Relaxed structures: ZrS2 on Mo0.75W0.25Se2

In the stack, the two sheets are strained by up to about 3% to share a cell.

The stack (Mo12S26Se32W4Zr13), relaxed in r2SCAN+rVV10:
87
Lattice="13.2467 0 0 -6.6234 11.472 0 0 0 23.6131" pbc="T T F"
Se 0.001 1.913 7.005
Se 3.311 1.913 7.003
Se 6.625 1.914 7.004
Se 9.934 1.912 7.004
Se -1.656 4.779 7.001
Se 1.655 4.778 7.003
Se 4.968 4.78 7.002
Se 8.278 4.779 7.004
Se -3.312 7.649 7.002
Se -0.001 7.648 7
Se 3.313 7.648 7.003
Se 6.622 7.648 7.003
Se -4.967 10.516 7.002
Se -1.656 10.516 7.001
Se 1.657 10.516 7
Se 4.967 10.515 7.005
Mo 3.308 -0.001 8.661
Mo -1.657 2.873 8.665
W 1.656 2.867 8.663
Mo 4.969 2.874 8.664
W 8.28 2.869 8.663
Mo -3.309 5.734 8.66
Mo -0.006 5.732 8.66
Mo 3.316 5.731 8.662
Mo 6.618 5.734 8.664
Mo -4.969 8.612 8.662
W -1.656 8.605 8.656
Mo 1.656 8.607 8.659
W 4.967 8.603 8.663
Mo -6.619 11.47 8.665
Mo 0.007 11.47 8.659
Mo 3.308 11.469 8.664
Se 0 1.913 10.326
Se 3.314 1.914 10.324
Se 6.628 1.911 10.322
Se 9.933 1.912 10.326
Se -1.661 4.783 10.322
Se 1.652 4.778 10.321
Se 4.967 4.779 10.328
Se 8.278 4.782 10.324
Se -0.004 7.647 10.31
Se 3.311 7.643 10.321
Se -3.311 7.654 10.314
Se 6.622 7.65 10.325
Se -4.964 10.52 10.324
Se -1.651 10.515 10.312
Se 1.657 10.511 10.319
Se 4.969 10.513 10.326
S 11.518 0.758 13.722
S 1.836 1.64 13.725
S 5.401 2.525 13.726
S 8.971 3.402 13.724
S -0.703 4.287 13.728
S 2.861 5.174 13.727
S 6.425 6.052 13.724
S -3.256 6.931 13.734
S 0.313 7.82 13.739
S 3.878 8.707 13.726
S 7.44 9.581 13.726
S -2.243 10.462 13.734
S 1.326 11.353 13.732
Zr 0.308 0.17 15.169
Zr 3.877 1.052 15.172
Zr 7.445 1.935 15.171
Zr 11.01 2.817 15.17
Zr 1.329 3.699 15.172
Zr 4.897 4.582 15.17
Zr 8.461 5.465 15.171
Zr -1.219 6.346 15.173
Zr 2.349 7.229 15.173
Zr 5.913 8.112 15.171
Zr -3.767 8.996 15.174
Zr -0.199 9.878 15.174
Zr 3.368 10.759 15.172
S 5.913 0.464 16.615
S 9.483 1.35 16.616
S -0.2 2.227 16.615
S 3.368 3.112 16.615
S 6.933 3.994 16.614
S -2.746 4.875 16.615
S 0.82 5.758 16.616
S 4.385 6.642 16.615
S 7.951 7.523 16.615
S -1.728 8.406 16.614
S 1.84 9.29 16.616
S 5.405 10.172 16.615
S -4.277 11.054 16.615
